Relaxed structures from a DFT study of these cases:
- bis(ethylcyclopentadienyl)ruthenium adsorbed on a full inhibitor layer of 3-hexyne (bound by hexyne → C6H9* + ½ H2; 2.8 per nm²) on bare TiN(100)
- bis(ethylcyclopentadienyl)ruthenium adsorbed on a full inhibitor layer of 3-hexyne (bound by hexyne → C6H9* + ½ H2; 2.8 per nm²), less one molecule per cell, on bare TiN(100)
- the reaction Ru(EtCp)2 → C14H17Ru* + H* (by C-H scission, on the surface's metal atoms; Ru(EtCp)2 = bis(ethylcyclopentadienyl)ruthenium) at a full inhibitor layer of 3-hexyne (bound by hexyne → C6H9* + ½ H2; 2.8 per nm²), less one molecule per cell, on bare TiN(100)

They can include metastable forms and reference structures, such as a clean host or a free molecule. Learned potentials proposed many of the starting structures, and made any amorphous part.

A slab (C44H63N80RuTi80), relaxed in r2SCAN+rVV10 with the first 80 atoms held:
268
Lattice="13.3585 0 0 0 13.3585 0 0 0 30" pbc="T T F"
N 0 0 6
N 6.679 0 6
Ti 4.676 0.668 6
Ti 11.355 0.668 6
N 2.672 1.336 6
N 9.351 1.336 6
Ti 0.668 2.004 6
Ti 7.347 2.004 6
N 5.343 2.672 6
N 12.023 2.672 6
Ti 3.34 3.34 6
Ti 10.019 3.34 6
N 1.336 4.008 6
N 8.015 4.008 6
Ti 6.011 4.676 6
Ti 12.691 4.676 6
N 4.008 5.343 6
N 10.687 5.343 6
Ti 2.004 6.011 6
Ti 8.683 6.011 6
N 0 6.679 6
N 6.679 6.679 6
Ti 4.676 7.347 6
Ti 11.355 7.347 6
N 2.672 8.015 6
N 9.351 8.015 6
Ti 0.668 8.683 6
Ti 7.347 8.683 6
N 5.343 9.351 6
N 12.023 9.351 6
Ti 3.34 10.019 6
Ti 10.019 10.019 6
N 1.336 10.687 6
N 8.015 10.687 6
Ti 6.011 11.355 6
Ti 12.691 11.355 6
N 4.008 12.023 6
N 10.687 12.023 6
Ti 2.004 12.691 6
Ti 8.683 12.691 6
Ti 0 0 8.112
Ti 6.679 0 8.112
N 4.676 0.668 8.112
N 11.355 0.668 8.112
Ti 2.672 1.336 8.112
Ti 9.351 1.336 8.112
N 0.668 2.004 8.112
N 7.347 2.004 8.112
Ti 5.343 2.672 8.112
Ti 12.023 2.672 8.112
N 3.34 3.34 8.112
N 10.019 3.34 8.112
Ti 1.336 4.008 8.112
Ti 8.015 4.008 8.112
N 6.011 4.676 8.112
N 12.691 4.676 8.112
Ti 4.008 5.343 8.112
Ti 10.687 5.343 8.112
N 2.004 6.011 8.112
N 8.683 6.011 8.112
Ti 0 6.679 8.112
Ti 6.679 6.679 8.112
N 4.676 7.347 8.112
N 11.355 7.347 8.112
Ti 2.672 8.015 8.112
Ti 9.351 8.015 8.112
N 0.668 8.683 8.112
N 7.347 8.683 8.112
Ti 5.343 9.351 8.112
Ti 12.023 9.351 8.112
N 3.34 10.019 8.112
N 10.019 10.019 8.112
Ti 1.336 10.687 8.112
Ti 8.015 10.687 8.112
N 6.011 11.355 8.112
N 12.691 11.355 8.112
Ti 4.008 12.023 8.112
Ti 10.687 12.023 8.112
N 2.004 12.691 8.112
N 8.683 12.691 8.112
N 13.35 0.002 10.24
Ti 4.702 0.658 10.217
Ti 11.332 0.692 10.244
N 2.674 1.333 10.233
Ti 0.649 2.004 10.217
Ti 7.371 1.984 10.226
N 5.352 2.675 10.236
Ti 10.046 3.341 10.242
Ti 3.347 3.36 10.217
N 1.334 4.014 10.238
N 8.016 4.009 10.24
Ti 5.989 4.708 10.219
Ti 12.664 4.667 10.217
N 4.004 5.353 10.249
Ti 2.033 6.025 10.244
Ti 8.692 6.015 10.243
N 0.007 6.681 10.238
Ti 11.353 7.323 10.236
N 9.344 8.015 10.247
Ti 0.689 8.71 10.211
Ti 7.316 8.676 10.245
N 12.016 9.348 10.237
Ti 9.99 10.024 10.23
N 1.346 10.688 10.242
Ti 6.034 11.346 10.246
Ti 12.712 11.352 10.223
N 4.013 12.016 10.246
N 10.685 12.027 10.245
Ti 1.996 12.662 10.22
Ti 8.658 12.697 10.233
N 6.677 13.356 10.246
N 9.353 1.336 10.254
N 12.027 2.668 10.254
N 10.683 5.34 10.258
N 6.679 6.681 10.259
Ti 4.676 7.356 10.261
N 2.673 8.016 10.262
N 5.339 9.354 10.263
Ti 3.346 9.999 10.251
N 8.014 10.68 10.25
Ti 0.002 -0.001 12.23
Ti 2.674 1.335 12.209
Ti 5.346 2.672 12.22
Ti 1.338 4.005 12.221
Ti 8.02 4.023 12.222
Ti 13.35 6.68 12.236
Ti 9.358 8.001 12.244
Ti 12.021 9.356 12.218
Ti 4.007 12.022 12.237
Ti 10.689 12.029 12.231
N 4.663 0.673 12.346
N 0.691 1.995 12.329
N 7.339 2.035 12.311
N 9.999 3.324 12.334
N 6.024 4.653 12.299
N 12.715 4.694 12.294
N 0.633 8.682 12.272
N 7.358 8.659 12.327
N 3.356 10.03 12.343
N 10.032 10.015 12.345
Ti 8.014 10.676 12.347
N 6.006 11.383 12.32
N 8.693 12.673 12.326
Ti 6.673 0.012 12.391
N 11.363 0.663 12.382
Ti 9.328 1.328 12.383
Ti 12.043 2.679 12.366
N 3.333 3.32 12.358
Ti 3.993 5.322 12.399
Ti 10.712 5.32 12.411
N 1.997 6.003 12.355
N 8.687 6.004 12.365
Ti 6.633 6.668 12.373
N 4.66 7.373 12.368
N 11.358 7.352 12.397
Ti 2.647 8.032 12.354
Ti 1.329 10.706 12.403
N 12.679 11.359 12.374
N 2.007 12.704 12.373
Ti 5.346 9.371 12.475
H 0.763 6.2 14.497
C 4.125 5.182 14.649
C 1.397 10.55 14.625
C 6.657 0.2 14.667
C 12.544 2.864 14.716
H 9.766 4.478 14.742
C 10.797 4.829 14.732
C 5.679 9.636 14.696
C 7.817 0.677 14.825
C 9.112 1.118 14.778
H 4.152 1.384 14.768
C 11.681 3.758 14.813
H 7.608 4.57 14.804
C 5.21 5.811 14.837
C 6.44 6.388 14.813
C 1.955 8.009 14.824
H 8.98 8.402 14.849
C 1.757 9.341 14.829
C 6.882 10.072 14.797
C 8.179 10.412 14.84
H 13.189 7.683 14.873
H 10.221 9.675 14.927
H 10.17 12.577 14.922
H 13.228 0.883 15.007
H 9.253 2.18 14.988
H 8.553 6.062 14.964
H 6.496 7.457 15.024
H 2.933 7.587 15.043
H 8.416 11.462 14.995
H 11.181 0.65 15.134
H 1.11 2.092 15.07
C 0.752 7.134 15.08
H 4.943 12.369 15.089
H 10.831 6.961 15.244
H 3.143 3.445 15.291
H 2.113 4.844 15.257
C 7.629 5.573 15.258
C 9.219 9.394 15.257
H 0.066 12.018 15.343
C 10.203 0.228 15.352
C 0.075 1.895 15.38
H 1.742 12.495 15.396
C 3.123 4.516 15.528
C 5.486 13.214 15.53
C 1.071 11.646 15.588
C 4.523 1.026 15.732
C 11.029 5.989 15.702
H 3.913 9.961 15.842
H 4.501 8.329 15.876
C 4.832 9.371 15.914
H 12.058 5.997 16.055
H 0.697 6.814 16.126
H 5.013 1.863 16.232
H 3.665 0.72 16.338
H 7.648 5.411 16.341
H 9.245 9.272 16.346
H 10.109 0.111 16.438
H 6.872 2.967 16.494
H 5.84 12.866 16.507
H 10.386 5.901 16.584
C 13.334 1.911 16.903
H 9.422 3.686 16.941
C 3.358 4.721 17.022
C 1.129 11.242 17.057
H 12.323 1.657 17.226
C 5.531 9.621 17.245
H 0.674 1.195 17.344
H 0.211 2.905 17.288
H 4.348 4.355 17.307
H 3.309 5.783 17.277
H 6.416 8.987 17.343
H 0.435 10.423 17.255
H 5.86 10.659 17.329
H 2.132 10.899 17.323
C 7.412 2.826 17.417
H 2.61 4.19 17.616
H 5.919 6.343 17.641
C 8.767 3.207 17.654
H 0.868 12.077 17.712
H 11.459 4.077 18.045
H 4.868 9.401 18.085
H 8.46 6.939 18.324
C 6.91 2.217 18.608
C 6.389 6.129 18.59
H 5.917 1.818 18.747
C 9.116 2.842 18.994
Ru 7.468 4.28 19.043
C 7.734 6.444 18.952
C 11.262 4.175 19.114
H 10.712 5.106 19.266
H 11.03 2.067 19.474
C 7.96 2.228 19.578
C 10.459 2.99 19.637
H 12.225 4.25 19.623
H 4.757 5.126 19.741
C 5.774 5.486 19.707
C 7.943 5.995 20.293
H 7.904 1.834 20.582
H 10.324 3.076 20.719
C 6.732 5.397 20.769
H 8.856 6.094 20.863
H 5.743 2.924 21.554
H 4.48 4.104 21.905
C 6.503 4.859 22.147
C 5.464 3.747 22.214
H 7.458 4.502 22.544
H 6.192 5.685 22.799
H 5.37 3.362 23.23

A slab (C44H63N80RuTi80), relaxed in r2SCAN+rVV10 with the first 80 atoms held:
268
Lattice="13.3585 0 0 0 13.3585 0 0 0 30" pbc="T T F"
N 0 0 6
N 6.679 0 6
Ti 4.676 0.668 6
Ti 11.355 0.668 6
N 2.672 1.336 6
N 9.351 1.336 6
Ti 0.668 2.004 6
Ti 7.347 2.004 6
N 5.343 2.672 6
N 12.023 2.672 6
Ti 3.34 3.34 6
Ti 10.019 3.34 6
N 1.336 4.008 6
N 8.015 4.008 6
Ti 6.011 4.676 6
Ti 12.691 4.676 6
N 4.008 5.343 6
N 10.687 5.343 6
Ti 2.004 6.011 6
Ti 8.683 6.011 6
N 0 6.679 6
N 6.679 6.679 6
Ti 4.676 7.347 6
Ti 11.355 7.347 6
N 2.672 8.015 6
N 9.351 8.015 6
Ti 0.668 8.683 6
Ti 7.347 8.683 6
N 5.343 9.351 6
N 12.023 9.351 6
Ti 3.34 10.019 6
Ti 10.019 10.019 6
N 1.336 10.687 6
N 8.015 10.687 6
Ti 6.011 11.355 6
Ti 12.691 11.355 6
N 4.008 12.023 6
N 10.687 12.023 6
Ti 2.004 12.691 6
Ti 8.683 12.691 6
Ti 0 0 8.112
Ti 6.679 0 8.112
N 4.676 0.668 8.112
N 11.355 0.668 8.112
Ti 2.672 1.336 8.112
Ti 9.351 1.336 8.112
N 0.668 2.004 8.112
N 7.347 2.004 8.112
Ti 5.343 2.672 8.112
Ti 12.023 2.672 8.112
N 3.34 3.34 8.112
N 10.019 3.34 8.112
Ti 1.336 4.008 8.112
Ti 8.015 4.008 8.112
N 6.011 4.676 8.112
N 12.691 4.676 8.112
Ti 4.008 5.343 8.112
Ti 10.687 5.343 8.112
N 2.004 6.011 8.112
N 8.683 6.011 8.112
Ti 0 6.679 8.112
Ti 6.679 6.679 8.112
N 4.676 7.347 8.112
N 11.355 7.347 8.112
Ti 2.672 8.015 8.112
Ti 9.351 8.015 8.112
N 0.668 8.683 8.112
N 7.347 8.683 8.112
Ti 5.343 9.351 8.112
Ti 12.023 9.351 8.112
N 3.34 10.019 8.112
N 10.019 10.019 8.112
Ti 1.336 10.687 8.112
Ti 8.015 10.687 8.112
N 6.011 11.355 8.112
N 12.691 11.355 8.112
Ti 4.008 12.023 8.112
Ti 10.687 12.023 8.112
N 2.004 12.691 8.112
N 8.683 12.691 8.112
N 13.35 0.002 10.24
Ti 4.702 0.657 10.218
Ti 11.332 0.692 10.245
N 2.674 1.332 10.233
Ti 0.649 2.004 10.216
Ti 7.37 1.985 10.227
N 5.351 2.675 10.235
Ti 10.044 3.342 10.242
Ti 3.347 3.36 10.217
N 1.333 4.014 10.238
N 8.016 4.009 10.239
Ti 5.989 4.707 10.219
Ti 12.664 4.668 10.216
N 4.003 5.353 10.247
Ti 2.032 6.026 10.243
Ti 8.691 6.015 10.244
N 0.006 6.681 10.237
Ti 11.352 7.324 10.234
N 9.344 8.015 10.247
Ti 0.689 8.711 10.211
Ti 7.316 8.676 10.245
N 12.016 9.349 10.237
Ti 9.99 10.025 10.229
N 1.346 10.688 10.242
Ti 6.035 11.346 10.247
Ti 12.713 11.352 10.223
N 4.014 12.016 10.247
N 10.684 12.027 10.246
Ti 1.995 12.662 10.22
Ti 8.657 12.697 10.235
N 6.677 13.356 10.246
N 9.353 1.336 10.256
N 12.026 2.668 10.253
N 10.682 5.34 10.257
N 6.678 6.68 10.26
Ti 4.676 7.356 10.261
N 2.673 8.016 10.262
N 5.339 9.354 10.263
Ti 3.346 10 10.251
N 8.014 10.68 10.251
Ti 0.001 -0.001 12.23
Ti 2.674 1.335 12.209
Ti 5.345 2.671 12.22
Ti 1.337 4.005 12.222
Ti 8.019 4.023 12.225
Ti 13.35 6.681 12.235
Ti 9.357 8 12.244
Ti 12.022 9.356 12.217
Ti 4.008 12.021 12.238
Ti 10.689 12.029 12.231
N 4.663 0.673 12.349
N 0.69 1.996 12.327
N 7.339 2.036 12.309
N 10 3.324 12.333
N 6.02 4.651 12.295
N 12.715 4.695 12.29
N 0.632 8.683 12.272
N 7.358 8.657 12.327
N 3.357 10.03 12.342
N 10.031 10.015 12.345
Ti 8.013 10.677 12.348
N 6.006 11.383 12.323
N 8.693 12.674 12.331
Ti 6.674 0.013 12.396
N 11.364 0.664 12.385
Ti 9.329 1.328 12.378
Ti 12.044 2.679 12.359
N 3.332 3.32 12.359
Ti 3.99 5.323 12.397
Ti 10.712 5.321 12.411
N 1.994 6.004 12.353
N 8.688 6.005 12.368
Ti 6.633 6.666 12.371
N 4.66 7.372 12.369
N 11.358 7.352 12.395
Ti 2.646 8.034 12.353
Ti 1.329 10.708 12.406
N 12.679 11.359 12.375
N 2.007 12.705 12.372
Ti 5.347 9.365 12.476
H 0.734 6.223 14.494
C 4.094 5.194 14.638
C 1.411 10.561 14.627
C 6.675 0.215 14.658
C 12.588 2.876 14.732
H 7.532 4.436 14.696
H 9.795 4.44 14.727
C 10.816 4.82 14.714
C 5.684 9.607 14.695
C 7.831 0.702 14.833
C 9.119 1.151 14.807
H 4.242 1.505 14.804
C 11.72 3.762 14.808
C 5.195 5.793 14.835
C 6.451 6.31 14.819
C 1.951 8.016 14.825
C 1.76 9.348 14.827
C 6.88 10.061 14.798
C 8.173 10.414 14.841
H 13.184 7.709 14.908
H 8.971 8.406 14.878
H 10.218 9.676 14.917
H 13.237 0.882 14.979
H 1.15 2.061 15.024
H 9.256 2.221 14.981
H 8.54 5.876 14.972
H 2.93 7.591 15.032
H 8.401 11.469 14.989
H 10.16 12.611 15.005
H 11.193 0.678 15.129
C 0.745 7.148 15.091
H 6.569 7.368 15.063
H 4.914 12.45 15.094
H 2.071 4.849 15.207
C 7.594 5.406 15.219
H 10.773 6.952 15.212
H 3.122 3.47 15.33
C 9.218 9.405 15.265
C 10.217 0.277 15.39
C 0.119 1.884 15.359
H 0.068 11.989 15.408
H 1.727 12.525 15.363
C 3.078 4.55 15.517
C 5.505 13.262 15.537
C 1.099 11.655 15.597
C 11.01 5.992 15.677
C 4.608 1.121 15.761
H 3.897 9.87 15.823
H 4.552 8.263 15.877
C 4.838 9.319 15.909
H 12.04 6.044 16.024
H 0.707 6.81 16.133
H 5.152 1.929 16.257
H 7.597 5.165 16.287
H 3.742 0.861 16.378
H 9.257 9.308 16.356
H 10.15 0.213 16.482
H 5.856 12.886 16.503
H 10.376 5.883 16.564
C 0.063 1.881 16.884
H 7.208 2.78 16.933
H 9.768 3.601 16.996
C 3.276 4.825 17.003
C 1.257 11.265 17.064
H 12.409 1.671 17.233
H 3.235 5.899 17.206
C 5.514 9.611 17.243
H 0.738 1.124 17.29
H 0.36 2.854 17.277
H 4.255 4.462 17.324
H 0.619 10.412 17.303
H 5.795 10.664 17.319
H 2.289 10.977 17.275
H 6.423 9.017 17.36
H 2.51 4.332 17.609
H 8.521 7.035 17.619
H 5.971 6.158 17.667
H 0.989 12.089 17.729
C 7.83 2.835 17.814
C 9.192 3.269 17.848
H 11.877 4.264 17.849
H 4.851 9.373 18.079
C 6.644 6.195 18.514
C 7.995 6.665 18.488
C 11.784 4.539 18.901
H 11.24 5.484 18.948
C 7.447 2.475 19.144
Ru 7.978 4.578 19.11
C 9.663 3.184 19.199
H 12.791 4.695 19.295
H 6.477 2.115 19.452
H 11.628 2.526 19.642
H 4.571 4.614 19.618
H 3.856 7.02 19.644
C 11.052 3.46 19.688
C 8.522 6.563 19.813
C 6.328 5.791 19.852
C 8.577 2.692 19.995
H 9.517 6.842 20.127
C 4.999 5.312 20.343
C 4.024 6.469 20.572
H 11.004 3.734 20.746
C 7.495 6.027 20.651
H 3.059 6.105 20.93
H 8.611 2.524 21.062
H 5.141 4.752 21.272
H 4.419 7.173 21.307
H 7.58 5.817 21.708

A slab (C44H63N80RuTi80), relaxed in r2SCAN+rVV10 with the first 80 atoms held:
268
Lattice="13.3585 0 0 0 13.3585 0 0 0 30" pbc="T T F"
N 0 0 6
N 6.679 0 6
Ti 4.676 0.668 6
Ti 11.355 0.668 6
N 2.672 1.336 6
N 9.351 1.336 6
Ti 0.668 2.004 6
Ti 7.347 2.004 6
N 5.343 2.672 6
N 12.023 2.672 6
Ti 3.34 3.34 6
Ti 10.019 3.34 6
N 1.336 4.008 6
N 8.015 4.008 6
Ti 6.011 4.676 6
Ti 12.691 4.676 6
N 4.008 5.343 6
N 10.687 5.343 6
Ti 2.004 6.011 6
Ti 8.683 6.011 6
N 0 6.679 6
N 6.679 6.679 6
Ti 4.676 7.347 6
Ti 11.355 7.347 6
N 2.672 8.015 6
N 9.351 8.015 6
Ti 0.668 8.683 6
Ti 7.347 8.683 6
N 5.343 9.351 6
N 12.023 9.351 6
Ti 3.34 10.019 6
Ti 10.019 10.019 6
N 1.336 10.687 6
N 8.015 10.687 6
Ti 6.011 11.355 6
Ti 12.691 11.355 6
N 4.008 12.023 6
N 10.687 12.023 6
Ti 2.004 12.691 6
Ti 8.683 12.691 6
Ti 0 0 8.112
Ti 6.679 0 8.112
N 4.676 0.668 8.112
N 11.355 0.668 8.112
Ti 2.672 1.336 8.112
Ti 9.351 1.336 8.112
N 0.668 2.004 8.112
N 7.347 2.004 8.112
Ti 5.343 2.672 8.112
Ti 12.023 2.672 8.112
N 3.34 3.34 8.112
N 10.019 3.34 8.112
Ti 1.336 4.008 8.112
Ti 8.015 4.008 8.112
N 6.011 4.676 8.112
N 12.691 4.676 8.112
Ti 4.008 5.343 8.112
Ti 10.687 5.343 8.112
N 2.004 6.011 8.112
N 8.683 6.011 8.112
Ti 0 6.679 8.112
Ti 6.679 6.679 8.112
N 4.676 7.347 8.112
N 11.355 7.347 8.112
Ti 2.672 8.015 8.112
Ti 9.351 8.015 8.112
N 0.668 8.683 8.112
N 7.347 8.683 8.112
Ti 5.343 9.351 8.112
Ti 12.023 9.351 8.112
N 3.34 10.019 8.112
N 10.019 10.019 8.112
Ti 1.336 10.687 8.112
Ti 8.015 10.687 8.112
N 6.011 11.355 8.112
N 12.691 11.355 8.112
Ti 4.008 12.023 8.112
Ti 10.687 12.023 8.112
N 2.004 12.691 8.112
N 8.683 12.691 8.112
N 6.677 -0.001 10.243
Ti 4.701 0.659 10.214
Ti 11.333 0.689 10.246
N 2.673 1.333 10.231
Ti 0.646 2.006 10.215
Ti 7.37 1.984 10.219
N 5.351 2.677 10.233
Ti 10.05 3.343 10.238
Ti 3.346 3.359 10.212
N 1.334 4.015 10.236
N 8.018 4.01 10.238
Ti 5.993 4.711 10.215
Ti 12.663 4.666 10.218
N 4.006 5.35 10.246
Ti 2.035 6.027 10.239
Ti 8.692 6.017 10.243
N 0.007 6.681 10.238
Ti 11.352 7.331 10.243
N 2.673 8.015 10.249
Ti 0.682 8.712 10.218
N 12.014 9.348 10.244
Ti 3.353 9.995 10.239
Ti 9.992 10.024 10.245
N 1.346 10.688 10.242
Ti 6.038 11.348 10.247
Ti 12.703 11.343 10.234
N 4.014 12.017 10.241
N 10.682 12.025 10.25
Ti 1.994 12.665 10.217
Ti 8.656 12.691 10.239
N 13.349 13.357 10.241
N 9.353 1.335 10.254
N 12.026 2.667 10.251
N 10.683 5.343 10.257
N 6.682 6.682 10.263
Ti 4.681 7.352 10.254
N 9.343 8.016 10.255
Ti 7.317 8.68 10.253
N 5.342 9.352 10.265
N 8.014 10.68 10.256
Ti 2.674 1.336 12.204
Ti 5.344 2.675 12.214
Ti 1.338 4.004 12.218
Ti 8.019 4.019 12.217
Ti 0.001 6.677 12.229
Ti 4.013 12.024 12.229
Ti 10.683 12.025 12.242
Ti 0.001 13.357 12.229
N 4.657 0.681 12.346
N 0.692 1.995 12.336
N 7.342 2.041 12.291
N 3.332 3.319 12.343
N 9.999 3.324 12.329
N 6.027 4.649 12.294
N 12.717 4.694 12.302
Ti 2.659 8.033 12.349
Ti 9.352 8.004 12.25
N 0.642 8.68 12.288
Ti 12.022 9.355 12.254
N 3.364 10.027 12.304
N 5.997 11.39 12.325
N 8.685 12.682 12.331
Ti 6.665 0.034 12.386
N 11.36 0.662 12.381
Ti 9.331 1.332 12.365
Ti 12.043 2.675 12.368
Ti 3.998 5.32 12.381
Ti 10.71 5.316 12.415
N 1.999 6.001 12.351
N 8.685 6.003 12.377
Ti 6.64 6.66 12.392
N 11.358 7.344 12.392
N 4.662 7.365 12.359
N 7.352 8.66 12.351
N 10.021 10.013 12.377
Ti 1.344 10.706 12.375
Ti 7.983 10.685 12.378
N 12.687 11.362 12.379
N 2.009 12.707 12.353
Ti 5.332 9.35 12.482
H 12.916 9.185 14.487
C 6.634 0.391 14.632
C 4.144 5.051 14.649
H 0.252 7.282 14.642
C 1.665 10.664 14.628
C 12.454 2.819 14.701
C 10.775 4.843 14.727
C 2.252 8.114 14.71
C 7.815 0.814 14.828
C 9.137 1.135 14.821
C 11.629 3.75 14.803
H 9.735 4.534 14.818
C 5.172 5.763 14.826
H 1.548 6.091 14.822
C 6.389 6.384 14.801
C 1.975 9.445 14.78
C 5.507 9.566 14.755
C 6.637 10.163 14.77
C 7.875 10.678 14.821
H 9.985 12.498 14.83
H 3.286 7.81 14.862
H 11.2 8.958 14.917
H 7.945 11.76 14.91
H 13.132 0.839 15.022
H 9.405 2.178 14.999
H 7.586 4.586 14.977
H 6.401 7.456 15.004
H 11.954 10.56 15.013
H 1.827 12.744 14.964
H 11.154 0.436 15.105
H 4.583 0.607 15.103
H 2.209 4.229 15.052
H 8.492 6.102 15.144
C 1.224 7.085 15.115
H 9.024 8.862 15.12
H 0.985 2.062 15.223
C 12.114 9.489 15.164
C 10.14 0.109 15.32
H 10.578 6.922 15.331
C 13.287 1.845 15.432
H 3.554 3.183 15.385
C 7.553 5.607 15.38
H 9.901 10.368 15.442
H 5.242 12.385 15.426
C 5.467 0.098 15.512
C 3.222 4.226 15.478
C 8.939 9.878 15.525
C 1.456 11.858 15.495
C 11.116 6.02 15.631
H 12.18 6.241 15.585
H 0.372 12.018 15.586
C 4.813 9.317 16.083
H 3.82 9.764 16.062
H 1.03 7.078 16.193
H 4.641 8.24 16.19
H 10.055 13.28 16.396
H 7.486 5.507 16.47
C 12.558 9.208 16.601
H 8.718 9.781 16.593
H 10.867 5.82 16.68
H 0.246 9.503 16.697
H 12.517 8.135 16.799
H 3.174 11.69 16.81
C 13.038 1.835 16.938
C 3.168 4.625 16.949
C 2.09 11.798 16.883
C 5.667 0.481 16.975
H 5.866 1.551 17.067
H 2.826 5.656 17.054
H 12.003 1.564 17.155
H 5.779 10.885 17.243
C 5.577 9.813 17.305
H 0.338 1.122 17.441
H 13.219 2.826 17.357
H 4.161 4.556 17.397
H 6.538 9.302 17.404
H 1.881 12.713 17.443
H 6.522 13.306 17.397
H 2.49 3.978 17.51
H 1.7 10.96 17.463
H 4.784 0.241 17.572
C 11.751 9.913 17.638
H 12.529 12.017 17.561
C 11.851 11.297 17.999
H 1.959 8.91 18.212
H 5.001 9.628 18.216
H 10.412 8.304 18.422
C 10.73 9.336 18.46
H 1.091 7.443 18.624
H 3.58 7.179 18.919
C 1.692 8.255 19.048
C 10.905 11.564 19.035
C 10.212 10.349 19.322
H 10.74 12.517 19.516
C 2.969 7.684 19.67
Ru 12.343 10.063 19.723
C 0.87 9.007 20.044
H 1.721 11.076 19.964
H 3.569 8.48 20.115
H 9.432 10.222 20.057
C 1.027 10.382 20.416
H 2.732 6.968 20.459
H 12.872 7.433 20.876
C 13.219 8.456 20.899
C 0.124 10.673 21.484
C 12.761 9.479 21.784
H 0.01 11.625 21.979
H 12.005 9.368 22.546
